Relaxed point defects in CaCN2 (R-3m)

Each is one defect in a periodic cell, named by the atoms that it adds and removes. Nearby atoms may have rearranged, and its site needn't be the most stable one. Unless it was free, the lattice is the bulk crystal's, which may come from another functional.

One interstitial Ca atom (C16Ca17N32, charge +2), relaxed in r2SCAN:
65
Lattice="7.3655 -4.2525 -4.9316 0 8.5049 -4.9316 7.3655 4.2525 4.9316" pbc="T T T"
Ca 9.208 5.315 -7.649
N 7.331 0.055 -6.204
N 5.53 3.194 -6.189
N 9.208 3.209 -6.176
N 3.713 6.325 -6.206
N 7.387 6.371 -6.176
N 11.028 6.372 -6.176
Ca 3.683 2.128 -4.902
Ca 7.324 2.12 -4.907
Ca 5.497 5.281 -4.905
Ca 9.207 5.318 -4.513
N 7.293 -2.081 -3.689
N 5.52 1.035 -3.73
N 9.207 1.046 -3.719
N 7.312 4.218 -3.668
N 11.103 4.22 -3.671
N 3.66 4.258 -3.728
N 1.846 7.357 -3.689
N 5.511 7.447 -3.721
N 12.904 7.447 -3.721
N 9.208 7.499 -3.668
C 7.194 -2.023 -2.456
C 5.557 1.053 -2.504
C 9.208 1.053 -2.485
C 3.691 4.283 -2.503
C 1.844 7.242 -2.456
C 5.517 7.447 -2.487
C 12.898 7.446 -2.487
C 7.356 4.247 -2.435
C 11.059 4.248 -2.439
C 9.207 7.453 -2.435
C 1.844 1.064 -2.335
N 5.59 1.069 -1.273
N 9.209 1.059 -1.255
N 12.828 1.072 -1.271
N 3.718 4.306 -1.272
N 5.521 7.449 -1.257
N 7.34 10.578 -1.272
N 7.412 4.282 -1.213
N 11.004 4.282 -1.216
N 9.206 7.393 -1.212
N 1.842 1.068 -1.091
Ca 3.819 -0.079 -0.205
Ca 1.842 3.346 -0.206
Ca 5.572 3.218 -0.088
Ca 12.847 3.213 -0.087
Ca 9.21 9.519 -0.084
Ca 7.38 0.041 0.026
Ca 11.038 0.039 0.025
Ca 9.206 3.194 0.027
Ca 3.727 6.369 0.025
Ca 7.367 6.375 0.029
Ca 5.556 9.539 0.024
N 7.35 2.142 1.203
N 11.067 2.143 1.2
N 3.762 2.166 1.243
N 5.532 5.289 1.203
N 7.389 8.51 1.202
N 9.211 5.314 1.371
C 7.345 2.105 2.428
C 11.072 2.105 2.426
C 5.495 5.308 2.429
C 7.358 8.536 2.428
C 3.859 2.226 2.475
Ca 7.231 4.174 4.726

One interstitial Ca atom (C16Ca17N32, charge +1, atomic moments summing to 0.5 μB), loosely relaxed in r2SCAN:
65
Lattice="7.3655 -4.2525 -4.9316 0 8.5049 -4.9316 7.3655 4.2525 4.9316" pbc="T T T"
Ca 9.211 5.32 -7.419
N 7.334 0.011 -6.193
N 5.536 3.198 -6.2
N 9.208 3.159 -6.164
N 3.674 6.351 -6.193
N 7.341 6.396 -6.165
N 11.079 6.398 -6.167
Ca 3.702 2.135 -4.932
Ca 7.339 2.102 -4.936
Ca 5.492 5.306 -4.936
Ca 9.206 5.315 -4.417
N 7.344 -2.112 -3.689
N 9.208 1.026 -3.731
N 5.521 1.056 -3.717
N 3.678 4.25 -3.719
N 7.271 4.196 -3.671
N 11.141 4.197 -3.674
N 1.845 7.413 -3.688
N 5.495 7.455 -3.732
N 9.208 7.542 -3.671
N 12.92 7.455 -3.731
C 7.16 -2.007 -2.459
C 9.208 1.039 -2.5
C 5.536 1.075 -2.489
C 3.7 4.257 -2.491
C 1.843 7.206 -2.458
C 5.506 7.452 -2.5
C 12.911 7.453 -2.499
C 7.309 4.221 -2.438
C 11.105 4.221 -2.441
C 9.207 7.504 -2.438
N 1.843 1.067 -1.282
N 5.548 1.09 -1.258
N 9.209 1.052 -1.269
N 12.868 1.09 -1.258
N 3.716 4.263 -1.261
N 5.516 7.45 -1.269
N 7.376 10.605 -1.259
N 7.367 4.258 -1.215
N 11.048 4.258 -1.218
N 9.207 7.444 -1.215
Ca 1.841 3.236 -0.152
Ca 3.726 -0.024 -0.149
Ca 7.358 0.037 -0.005
Ca 11.06 0.034 -0.005
Ca 5.547 3.201 -0.013
Ca 9.207 3.17 -0.006
Ca 12.873 3.198 -0.013
Ca 3.711 6.354 -0.003
Ca 7.347 6.388 -0.001
Ca 5.563 9.56 -0.007
Ca 9.209 9.552 -0.015
N 3.71 2.139 1.241
N 7.369 2.13 1.214
N 11.05 2.131 1.212
N 5.532 5.309 1.215
N 9.208 5.312 1.189
N 7.373 8.502 1.212
C 7.373 2.113 2.442
C 11.043 2.112 2.44
C 5.516 5.328 2.443
C 9.208 5.315 2.416
C 7.351 8.509 2.44
C 3.895 2.247 2.47
Ca 7.325 4.229 4.784

One interstitial C atom (C17Ca16N32, charge +4), relaxed in r2SCAN:
65
Lattice="7.3655 -4.2525 -4.9316 0 8.5049 -4.9316 7.3655 4.2525 4.9316" pbc="T T T"
C 9.221 3.591 -7.509
C 10.712 6.177 -7.512
C 7.741 6.163 -7.36
N 9.213 3.256 -6.367
N 11.005 6.353 -6.372
N 7.284 0.102 -6.211
N 5.487 3.187 -6.174
N 3.708 6.266 -6.2
N 7.407 6.353 -6.232
Ca 9.166 -0.634 -5.093
Ca 14.348 8.326 -5.099
Ca 3.713 2.121 -4.869
Ca 7.295 2.187 -4.921
Ca 5.513 5.233 -4.88
Ca 9.212 5.313 -4.72
N 1.853 8.137 -3.83
N 7.977 -2.477 -3.676
N 5.581 1.001 -3.722
N 9.2 1.224 -3.699
N 3.626 4.279 -3.701
N 7.372 4.253 -3.664
N 11.044 4.258 -3.676
N 5.591 7.402 -3.725
N 9.211 7.438 -3.667
N 12.756 7.373 -3.701
C 5.608 1.05 -2.498
C 12.833 1.059 -2.508
C 9.196 1.165 -2.466
C 3.678 4.303 -2.476
C 14.71 4.304 -2.509
C 5.554 7.427 -2.493
C 12.8 7.405 -2.468
C 7.321 10.606 -2.479
C 11.102 10.563 -2.501
C 7.424 4.276 -2.433
C 11 4.283 -2.444
C 9.218 7.377 -2.436
C 2.006 0.973 -1.867
N 5.629 1.098 -1.265
N 12.763 1.091 -1.278
N 5.516 7.452 -1.266
N 9.193 1.1 -1.241
N 3.728 4.324 -1.244
N 7.466 4.299 -1.205
N 10.963 4.303 -1.216
N 9.219 7.325 -1.208
N 7.332 10.549 -1.247
N 1.577 1.218 -0.689
Ca 4.02 -0.197 -0.23
Ca 5.601 3.244 -0.13
Ca 12.815 3.234 -0.134
Ca 9.204 9.468 -0.132
Ca 10.962 0.038 0.015
Ca 3.749 6.42 0.031
Ca 7.322 6.402 -0.027
Ca 5.524 9.491 0.031
Ca 7.432 0.055 0.05
Ca 9.226 3.165 0.062
C 1.815 1.081 0.739
N 3.088 1.777 1.099
N 11.128 2.11 1.207
N 7.311 2.161 1.227
N 5.536 5.278 1.198
N 7.405 8.509 1.198
N 9.567 5.116 1.891

One interstitial C atom (C17Ca16N32, charge +3, atomic moments summing to 0.5 μB), loosely relaxed in r2SCAN:
65
Lattice="7.3655 -4.2525 -4.9316 0 8.5049 -4.9316 7.3655 4.2525 4.9316" pbc="T T T"
C 9.203 3.632 -7.493
C 10.578 6.142 -7.441
C 7.924 6.089 -7.296
N 9.221 3.141 -6.396
N 11.089 6.395 -6.373
N 7.343 6.404 -6.262
N 7.282 0.09 -6.203
N 5.49 3.186 -6.165
N 3.673 6.291 -6.19
Ca 4.001 8.329 -5.105
Ca 14.356 8.346 -5.057
Ca 9.168 -0.66 -5.032
Ca 3.713 2.113 -4.873
Ca 7.326 2.195 -4.937
Ca 11.088 2.173 -4.914
Ca 5.547 5.27 -4.934
Ca 9.2 5.337 -4.937
Ca 12.859 5.269 -4.927
N 1.835 8.133 -3.834
N 7.951 -2.481 -3.683
N 5.592 1.02 -3.715
N 9.204 1.239 -3.689
N 3.655 4.28 -3.695
N 7.403 4.273 -3.682
N 11.014 4.274 -3.69
N 5.594 7.399 -3.71
N 9.208 7.406 -3.674
N 12.75 7.365 -3.69
C 5.6 1.071 -2.491
C 12.839 1.075 -2.502
C 9.199 1.174 -2.458
C 3.693 4.294 -2.468
C 7.436 4.283 -2.452
C 10.999 4.284 -2.457
C 14.7 4.295 -2.501
C 5.56 7.423 -2.48
C 12.8 7.402 -2.459
C 7.341 10.6 -2.472
C 11.078 10.565 -2.49
C 9.218 7.368 -2.445
C 1.981 0.984 -1.898
N 5.601 1.122 -1.259
N 12.769 1.108 -1.274
N 5.528 7.445 -1.253
N 9.195 1.106 -1.234
N 3.731 4.305 -1.235
N 7.454 4.292 -1.219
N 10.994 4.289 -1.226
N 9.224 7.342 -1.212
N 7.355 10.563 -1.239
N 1.587 1.221 -0.712
Ca 5.595 3.233 -0.091
Ca 12.84 3.218 -0.08
Ca 9.208 9.481 -0.098
Ca 7.423 0.008 0.002
Ca 10.969 0 -0.014
Ca 7.328 6.401 -0.031
Ca 9.235 3.177 0.06
C 1.794 1.091 0.732
N 3.067 1.77 1.128
N 7.327 2.137 1.234
N 11.116 2.089 1.217
N 5.542 5.293 1.204
N 7.388 8.502 1.205
N 9.526 5.129 1.852

N in place of one Ca atom (C16Ca15N33, charge +1), loosely relaxed in r2SCAN:
64
Lattice="7.3655 -4.2525 -4.9316 0 8.5049 -4.9316 7.3655 4.2525 4.9316" pbc="T T T"
C 6.019 3.389 -7.689
C 11.072 6.354 -7.354
N 5.737 3.471 -6.544
N 7.327 0.034 -6.202
N 3.628 6.327 -6.161
N 9.162 3.168 -6.082
N 11.067 6.342 -6.116
N 7.348 6.372 -6.059
Ca 7.347 8.454 -4.95
Ca 9.13 -1.185 -4.929
Ca 10.984 2.023 -4.926
Ca 7.399 2.072 -4.861
Ca 12.72 5.024 -4.927
Ca 9.151 5.286 -4.912
Ca 5.516 5.389 -4.874
N 14.265 7.702 -4.926
Ca 3.607 8.493 -4.939
Ca 1.907 5.251 -4.809
N 13.456 7.222 -3.986
N 9.185 0.982 -3.664
N 5.49 1.104 -3.692
N 10.952 4.145 -3.667
N 3.742 4.177 -3.711
N 7.292 4.206 -3.691
N 5.53 7.51 -3.703
N 9.232 7.456 -3.692
N 7.317 -1.885 -3.571
N 2.062 7.247 -3.588
C 1.939 1.096 -2.552
C 5.531 1.089 -2.46
C 12.75 1.087 -2.533
C 3.68 4.192 -2.479
C 7.319 4.186 -2.461
C 14.686 4.264 -2.497
C 5.495 7.408 -2.481
C 9.214 7.47 -2.461
C 11.006 10.573 -2.46
C 7.335 -2.011 -2.364
C 9.143 1.032 -2.44
C 11.023 4.217 -2.442
C 1.924 7.34 -2.378
N 2.052 1.144 -1.344
N 12.613 1.16 -1.322
N 3.614 4.211 -1.256
N 5.468 7.305 -1.256
N 5.569 1.067 -1.228
N 9.108 1.082 -1.208
N 7.35 4.171 -1.231
N 11.089 4.296 -1.219
N 9.195 7.48 -1.231
N 6.909 11.004 -0.926
Ca 10.951 0.031 -0.108
Ca 5.444 3.205 -0.058
Ca 12.899 3.133 0.016
Ca 9.262 3.226 -0.045
Ca 7.351 6.312 -0.004
Ca 11 6.339 0.032
N 9.196 5.297 1.142
N 11.015 2.057 1.241
N 5.507 5.269 1.169
N 7.315 8.494 1.198
N 3.711 2.114 1.283
N 7.475 2.459 1.621
C 7.282 2.656 2.77

N in place of one Ca atom (C16Ca15N33, charge +3), loosely relaxed in r2SCAN:
64
Lattice="7.3655 -4.2525 -4.9316 0 8.5049 -4.9316 7.3655 4.2525 4.9316" pbc="T T T"
C 8.927 3.568 -7.582
C 7.555 5.881 -7.601
C 11.016 6.358 -7.416
N 7.357 6.182 -6.467
N 9.067 3.27 -6.437
N 10.994 6.353 -6.189
N 7.415 -0.018 -6.139
N 5.559 3.216 -6.067
N 3.707 6.431 -6.145
Ca 7.331 2.108 -4.885
Ca 3.727 2.164 -4.948
Ca 5.496 5.293 -4.878
Ca 12.933 5.388 -4.919
Ca 9.281 5.346 -4.803
N 7.702 -2.702 -3.95
N 1.571 7.956 -3.932
N 5.506 1 -3.725
N 9.239 1.13 -3.72
N 11.057 4.22 -3.681
N 3.605 4.284 -3.729
N 7.414 4.266 -3.717
N 5.626 7.426 -3.715
N 9.193 7.456 -3.684
N 12.686 7.338 -3.578
C 12.788 1.123 -2.561
C 5.549 1.033 -2.498
C 9.242 1.102 -2.486
C 3.655 4.29 -2.501
C 7.428 4.288 -2.482
C 11.019 4.268 -2.451
C 9.202 7.425 -2.453
C 5.586 7.463 -2.481
C 3.713 -2.083 -2.449
C 0.055 4.262 -2.442
C 12.803 7.402 -2.371
N 12.699 1.199 -1.351
N 5.592 1.069 -1.269
N 9.235 1.065 -1.259
N 3.705 4.296 -1.273
N 7.434 4.305 -1.253
N 5.535 7.497 -1.257
N 7.37 10.524 -1.318
N 10.987 4.317 -1.221
N 9.217 7.402 -1.222
N 1.652 0.919 -0.758
Ca 5.561 3.218 -0.05
Ca 12.847 3.188 -0.113
Ca 9.181 9.581 -0.109
Ca 3.895 0.008 -0.016
Ca 7.426 0.031 -0.01
Ca 11.121 0.015 -0.002
Ca 9.211 3.164 0.01
Ca 1.949 3.335 -0.021
Ca 3.745 6.419 -0.022
Ca 7.331 6.41 0.011
N 0.881 0.458 0.337
N 5.511 5.306 1.135
N 3.663 2.103 1.211
N 7.347 2.112 1.158
N 11.084 2.162 1.255
N 7.428 8.544 1.261
N 8.773 5.078 1.732
C 7.353 2.067 2.396
C 8.727 5.021 2.918

N in place of one Ca atom (C16Ca15N33, charge -3), loosely relaxed in r2SCAN:
64
Lattice="7.3655 -4.2525 -4.9316 0 8.5049 -4.9316 7.3655 4.2525 4.9316" pbc="T T T"
C 9.17 3.215 -7.175
N 7.351 0.014 -6.174
N 3.824 6.307 -6.221
N 11.009 6.383 -6.174
N 5.544 3.195 -6.073
N 7.365 6.352 -6.079
N 9.198 3.177 -5.9
Ca 9.178 -1.084 -4.94
Ca 7.364 2.104 -4.907
Ca 11.02 2.142 -4.891
Ca 3.659 2.175 -4.909
Ca 5.517 5.315 -4.916
Ca 9.209 5.305 -4.916
Ca 12.879 5.345 -4.933
Ca 7.323 8.498 -4.917
N 1.506 7.691 -4.728
N 9.217 1.019 -3.665
N 5.451 1.073 -3.711
N 3.637 4.299 -3.693
N 7.333 4.256 -3.681
N 11.068 4.254 -3.662
N 5.475 7.45 -3.695
N 9.158 7.474 -3.708
N 7.332 -1.72 -3.563
N 12.521 7.27 -3.559
N 1.823 7.471 -3.442
C 2.084 1.292 -2.685
C 7.288 10.328 -2.668
C 12.753 1.146 -2.553
C 11.028 -2.119 -2.472
C 5.521 1.066 -2.484
C 3.65 4.334 -2.463
C 7.331 4.272 -2.456
C 14.715 4.264 -2.472
C 5.44 7.435 -2.465
C 9.202 7.456 -2.479
C 7.348 -1.949 -2.37
C 9.186 1.03 -2.438
C 11.055 4.289 -2.435
C 12.726 7.365 -2.365
N 2.448 1.533 -1.557
N 7.244 9.933 -1.526
N 12.559 1.251 -1.356
N 5.593 1.066 -1.26
N 9.242 7.435 -1.254
N 9.153 1.049 -1.21
N 7.334 4.285 -1.229
N 11.035 4.319 -1.207
N 3.672 4.363 -1.236
N 5.416 7.416 -1.238
Ca 3.578 0.012 -0.087
Ca 9.132 9.712 -0.06
Ca 11.048 0.015 -0.004
Ca 5.481 3.2 -0.039
Ca 9.182 3.204 -0.008
Ca 12.879 3.183 -0.002
Ca 7.331 6.433 -0.047
N 7.333 2.176 1.075
N 9.127 5.323 1.069
N 3.683 2.144 1.232
N 10.997 2.148 1.196
N 5.558 5.305 1.156
N 7.343 8.51 1.231
C 11.096 2.1 2.425

N in place of one Ca atom (C16Ca15N33, charge +2, atomic moments summing to 0.7 μB), loosely relaxed in r2SCAN:
64
Lattice="7.3655 -4.2525 -4.9316 0 8.5049 -4.9316 7.3655 4.2525 4.9316" pbc="T T T"
C 8.921 3.574 -7.574
C 7.555 5.907 -7.582
N 9.069 3.272 -6.432
N 7.36 6.201 -6.445
N 10.989 6.352 -6.191
N 7.422 -0.017 -6.137
N 5.573 3.218 -6.078
N 3.702 6.439 -6.14
Ca 3.75 2.171 -4.989
Ca 7.326 2.113 -4.884
Ca 5.496 5.287 -4.883
Ca 9.285 5.356 -4.792
N 7.71 -2.665 -3.928
N 1.577 7.979 -3.92
N 5.505 0.998 -3.732
N 9.234 1.13 -3.717
N 11.056 4.219 -3.682
N 3.613 4.275 -3.734
N 7.412 4.272 -3.719
N 5.605 7.42 -3.715
N 9.183 7.461 -3.684
N 12.683 7.332 -3.588
C 12.794 1.128 -2.563
C 7.365 10.541 -2.551
C 5.539 1.033 -2.503
C 9.234 1.096 -2.483
C 3.657 4.285 -2.505
C 7.432 4.292 -2.483
C 11.02 4.263 -2.452
C 9.199 7.423 -2.454
C 5.57 7.454 -2.48
C 3.715 -2.078 -2.444
C 0.058 4.26 -2.441
C 12.809 7.4 -2.383
N 12.707 1.201 -1.352
N 5.575 1.069 -1.274
N 9.224 1.053 -1.257
N 3.702 4.294 -1.277
N 7.442 4.307 -1.255
N 5.523 7.485 -1.256
N 7.38 10.462 -1.336
N 10.993 4.311 -1.221
N 9.222 7.392 -1.223
N 1.641 0.929 -0.75
Ca 12.845 3.183 -0.126
Ca 9.174 9.562 -0.124
Ca 3.892 0.021 -0.013
Ca 7.419 0.041 0.004
Ca 11.13 0.015 -0.008
Ca 5.578 3.225 -0.036
Ca 9.205 3.152 0.008
Ca 1.959 3.345 -0.013
Ca 3.75 6.406 0.002
Ca 7.328 6.406 0.008
Ca 5.572 9.644 0
N 0.856 0.472 0.346
N 7.359 2.112 1.143
N 5.516 5.317 1.133
N 3.679 2.119 1.21
N 11.097 2.164 1.259
N 7.428 8.541 1.263
N 8.751 5.057 1.743
C 3.657 2.112 2.445
C 8.707 5.017 2.929

N in place of one Ca atom (C16Ca15N33, charge -2, atomic moments summing to 0.7 μB), loosely relaxed in r2SCAN:
64
Lattice="7.3655 -4.2525 -4.9316 0 8.5049 -4.9316 7.3655 4.2525 4.9316" pbc="T T T"
C 9.132 3.267 -7.138
N 7.361 0.049 -6.184
N 3.762 6.347 -6.206
N 10.995 6.367 -6.188
N 5.551 3.207 -6.087
N 7.364 6.369 -6.075
N 9.191 3.207 -5.911
Ca 9.194 -1.06 -4.941
Ca 7.32 2.104 -4.873
Ca 3.662 2.164 -4.93
Ca 5.503 5.326 -4.931
Ca 12.856 5.326 -4.937
Ca 9.197 5.377 -4.86
Ca 11.05 2.121 -4.847
N 1.625 7.662 -4.63
N 5.452 1.068 -3.717
N 9.207 1.058 -3.675
N 11.039 4.248 -3.671
N 3.621 4.298 -3.7
N 7.321 4.268 -3.699
N 5.439 7.489 -3.713
N 9.173 7.512 -3.706
N 7.359 -1.738 -3.567
N 12.559 7.257 -3.578
N 1.564 7.25 -3.399
C 2.054 1.274 -2.674
C 7.29 10.361 -2.642
C 5.533 1.083 -2.492
C 12.778 1.138 -2.541
C 3.644 4.335 -2.469
C 7.331 4.27 -2.471
C 14.715 4.262 -2.482
C 5.421 7.448 -2.481
C 9.207 7.468 -2.479
C 7.362 -1.947 -2.37
C 9.193 1.049 -2.446
C 11.055 4.277 -2.443
C 12.745 7.363 -2.381
N 2.36 1.497 -1.523
N 7.239 9.992 -1.49
N 5.614 1.102 -1.268
N 12.613 1.23 -1.341
N 5.407 7.4 -1.255
N 9.237 7.42 -1.255
N 9.178 1.047 -1.219
N 7.345 4.271 -1.245
N 11.061 4.302 -1.216
N 3.674 4.371 -1.242
Ca 3.681 0.086 -0.177
Ca 9.122 9.602 -0.099
Ca 7.348 0.016 0.015
Ca 11.08 0.007 -0.013
Ca 5.503 3.222 -0.027
Ca 9.194 3.204 -0.012
Ca 12.9 3.167 -0.011
Ca 7.34 6.398 -0.049
N 7.344 2.187 1.096
N 9.148 5.32 1.067
N 3.694 2.124 1.217
N 11.021 2.145 1.203
N 5.556 5.309 1.162
N 7.334 8.474 1.222
C 3.663 2.117 2.447
C 11.075 2.117 2.432

N in place of one C atom (C15Ca16N33, charge +1), relaxed in r2SCAN:
64
Lattice="7.3655 -4.2525 -4.9316 0 8.5049 -4.9316 7.3655 4.2525 4.9316" pbc="T T T"
C 5.535 3.196 -7.387
C 9.197 3.196 -7.387
C 7.366 6.368 -7.386
N 7.365 -0.032 -6.17
N 5.543 3.205 -6.154
N 9.189 3.205 -6.154
N 3.651 6.4 -6.171
N 7.365 6.362 -6.152
N 11.081 6.4 -6.17
Ca 7.367 2.05 -5.014
Ca 5.461 5.354 -5.009
Ca 9.27 5.352 -5.008
Ca 5.529 -1.066 -4.933
Ca 9.201 -1.065 -4.934
Ca 3.682 2.128 -4.929
Ca 11.046 2.128 -4.931
Ca 3.678 8.503 -4.932
Ca 7.367 8.505 -4.93
N 7.366 -2.129 -3.683
N 5.548 1.079 -3.698
N 9.184 1.079 -3.697
N 3.71 4.259 -3.699
N 11.023 4.26 -3.698
N 1.841 7.439 -3.684
N 5.53 7.412 -3.699
N 9.203 7.412 -3.699
N 12.891 7.439 -3.684
N 7.365 4.249 -3.643
C 5.538 1.085 -2.466
C 9.194 1.085 -2.466
C 0 4.252 -2.467
C 3.709 4.252 -2.468
N 7.366 4.253 -2.465
C 11.024 4.253 -2.467
C 5.538 7.42 -2.468
C 9.194 7.42 -2.468
N 7.367 4.257 -1.288
N 7.365 10.634 -1.25
N 1.841 1.067 -1.249
N 5.53 1.093 -1.235
N 9.202 1.093 -1.234
N 12.89 1.066 -1.249
N 3.71 4.246 -1.236
N 11.022 4.247 -1.236
N 5.548 7.426 -1.236
N 9.185 7.426 -1.236
Ca 0.001 -0.001 -0.002
Ca 11.052 0 -0.002
Ca 5.531 9.57 -0.002
Ca 9.204 9.57 -0.001
Ca 5.461 3.154 0.083
Ca 9.272 3.151 0.084
Ca 7.366 6.457 0.086
N 3.655 2.107 1.237
N 7.366 2.143 1.219
N 11.078 2.107 1.236
N 5.542 5.301 1.22
N 9.189 5.301 1.22
N 7.366 8.536 1.237
C 3.685 2.127 2.465
C 7.365 2.137 2.453
C 11.047 2.127 2.464
C 5.535 5.31 2.454
C 9.197 5.31 2.454

Ca in place of one N atom (C16Ca17N31, charge +1), loosely relaxed in r2SCAN:
64
Lattice="7.3655 -4.2525 -4.9316 0 8.5049 -4.9316 7.3655 4.2525 4.9316" pbc="T T T"
Ca 7.368 4.248 -9.818
C 7.367 6.394 -7.177
N 7.362 0.031 -6.162
N 5.494 3.162 -6.191
N 9.237 3.165 -6.187
N 3.538 6.364 -6.222
N 11.2 6.363 -6.222
N 7.37 6.395 -5.929
Ca 5.3 5.263 -5.12
Ca 9.439 5.263 -5.114
Ca 5.561 -1.043 -4.925
Ca 9.165 -1.045 -4.929
Ca 7.368 2.177 -4.932
N 5.545 1.09 -3.753
N 9.186 1.084 -3.754
N 5.289 7.511 -3.755
N 3.669 4.216 -3.709
N 11.074 4.213 -3.71
N 1.818 7.407 -3.714
N 12.914 7.407 -3.717
N 9.456 7.505 -3.75
N 7.364 -2.119 -3.474
Ca 7.373 6.544 -3.186
C 5.456 1.092 -2.529
C 9.27 1.088 -2.53
C 3.675 4.213 -2.475
C 11.06 4.212 -2.477
C 1.846 7.41 -2.487
C 12.886 7.409 -2.491
C 5.28 7.529 -2.516
C 9.46 7.531 -2.511
C 7.365 10.529 -2.43
C 7.389 4.634 -1.992
N 5.375 1.077 -1.302
N 9.345 1.075 -1.302
N 5.497 7.437 -1.309
N 9.238 7.447 -1.305
N 1.721 1.119 -1.237
N 13.012 1.123 -1.234
N 3.676 4.212 -1.247
N 11.052 4.212 -1.248
N 7.368 10.626 -1.204
N 7.351 3.856 -1.05
Ca 7.358 0.239 -0.353
Ca 3.549 0.006 -0.118
Ca 11.178 0.009 -0.122
Ca 3.681 6.33 -0.013
Ca 11.046 6.331 -0.013
Ca 5.581 9.532 0.039
Ca 9.156 9.533 0.042
Ca 5.453 3.105 0.079
Ca 9.267 3.104 0.072
Ca 7.364 6.211 0.101
N 3.585 2.071 1.198
N 11.133 2.076 1.195
N 5.463 5.259 1.249
N 9.264 5.257 1.245
N 7.367 8.396 1.243
N 7.362 1.936 1.274
C 3.713 2.089 2.417
C 11.015 2.092 2.415
C 5.556 5.321 2.474
C 9.174 5.318 2.47
C 7.364 8.461 2.473

Ca in place of one N atom (C16Ca17N31, charge +3), loosely relaxed in r2SCAN:
64
Lattice="7.3655 -4.2525 -4.9316 0 8.5049 -4.9316 7.3655 4.2525 4.9316" pbc="T T T"
Ca 7.363 4.261 -9.814
C 7.367 0.026 -7.31
C 7.366 6.275 -7.013
N 3.447 6.46 -6.254
N 11.28 6.46 -6.254
N 5.503 3.157 -6.162
N 9.229 3.157 -6.161
N 7.367 -0.047 -6.088
N 7.366 6.222 -5.752
Ca 5.163 5.309 -5.274
Ca 9.572 5.307 -5.276
Ca 7.361 2.066 -4.996
Ca 5.535 -1.054 -4.876
Ca 9.195 -1.056 -4.877
Ca 3.697 2.081 -4.893
Ca 11.045 2.083 -4.893
N 5.538 1.078 -3.713
N 9.193 1.077 -3.713
N 3.685 4.277 -3.735
N 11.045 4.277 -3.735
N 5.426 7.419 -3.697
N 9.302 7.417 -3.697
N 1.842 7.452 -3.69
N 12.89 7.451 -3.691
N 7.366 -2.161 -3.301
Ca 7.367 6.186 -3.045
C 7.37 3.671 -2.766
C 5.506 1.073 -2.486
C 9.225 1.072 -2.486
C 3.676 4.269 -2.5
C 11.054 4.269 -2.499
C 1.848 7.425 -2.464
C 12.884 7.425 -2.465
C 5.412 7.465 -2.457
C 9.318 7.463 -2.457
N 7.366 4.036 -1.644
N 5.483 1.074 -1.255
N 9.247 1.073 -1.255
N 3.675 4.258 -1.271
N 11.054 4.258 -1.271
N 5.628 7.365 -1.251
N 9.102 7.362 -1.251
N 7.366 10.66 -1.279
N 1.763 1.121 -1.223
N 12.968 1.123 -1.222
Ca 7.364 0.171 -0.156
Ca 3.611 0.042 -0.072
Ca 11.129 0.043 -0.074
Ca 5.457 3.167 0.007
Ca 9.274 3.167 0.005
Ca 5.601 9.614 0.031
Ca 9.131 9.615 0.032
Ca 7.361 6.469 0.382
N 3.68 2.118 1.168
N 11.049 2.119 1.168
N 7.367 2.165 1.187
N 9.207 5.266 1.249
N 5.525 5.266 1.251
N 7.368 8.595 1.323
C 3.804 2.167 2.385
C 7.366 2.164 2.424
C 10.924 2.167 2.385
C 5.563 5.315 2.485
C 9.169 5.314 2.484

Ca in place of one N atom (C16Ca17N31, charge -1, atomic moments summing to 1 μB), loosely relaxed in r2SCAN:
64
Lattice="7.3655 -4.2525 -4.9316 0 8.5049 -4.9316 7.3655 4.2525 4.9316" pbc="T T T"
C 7.365 0.05 -7.367
C 5.621 3.145 -7.34
C 9.109 3.146 -7.339
N 7.367 6.443 -6.305
N 3.567 6.45 -6.224
N 11.167 6.455 -6.222
N 7.365 0.03 -6.146
N 5.632 3.17 -6.111
N 9.097 3.173 -6.11
Ca 5.455 5.378 -5.16
Ca 9.276 5.369 -5.158
Ca 3.63 8.481 -4.831
Ca 11.092 8.489 -4.836
Ca 7.375 2.434 -4.34
N 7.364 -2.137 -3.829
N 3.691 4.28 -3.813
N 11.044 4.283 -3.813
N 5.461 1.006 -3.689
N 9.272 1.005 -3.689
N 5.547 7.391 -3.732
N 9.188 7.392 -3.732
N 1.772 7.388 -3.641
N 12.96 7.388 -3.642
C 7.366 -2.094 -2.603
C 3.674 4.285 -2.582
C 11.061 4.287 -2.583
C 5.415 0.961 -2.462
C 9.315 0.961 -2.462
Ca 7.362 6.206 -2.52
C 5.299 7.535 -2.506
C 9.427 7.532 -2.504
C 1.954 1.002 -2.425
C 12.776 1 -2.427
C 7.365 3.657 -2.139
N 3.648 4.285 -1.353
N 11.086 4.287 -1.353
N 5.529 7.434 -1.278
N 9.207 7.436 -1.276
N 7.366 10.645 -1.324
N 5.38 0.911 -1.236
N 9.348 0.913 -1.235
N 1.854 1.045 -1.199
N 12.878 1.043 -1.202
N 7.365 4.469 -1.085
Ca 5.568 3.187 -0.226
Ca 9.167 3.189 -0.224
Ca 7.366 0.023 -0.142
Ca 1.838 3.227 -0.072
Ca 12.891 3.228 -0.073
Ca 3.645 6.371 -0.06
Ca 11.077 6.361 -0.056
Ca 5.58 9.541 -0.04
Ca 9.153 9.554 -0.035
Ca 7.366 6.224 0.449
N 7.365 2.09 1.145
N 3.699 2.177 1.183
N 11.034 2.175 1.182
N 5.337 5.225 1.278
N 9.391 5.228 1.281
N 7.366 8.546 1.255
C 7.365 2.115 2.373
C 3.755 2.198 2.409
C 10.978 2.194 2.408
Ca 7.376 4.229 4.901
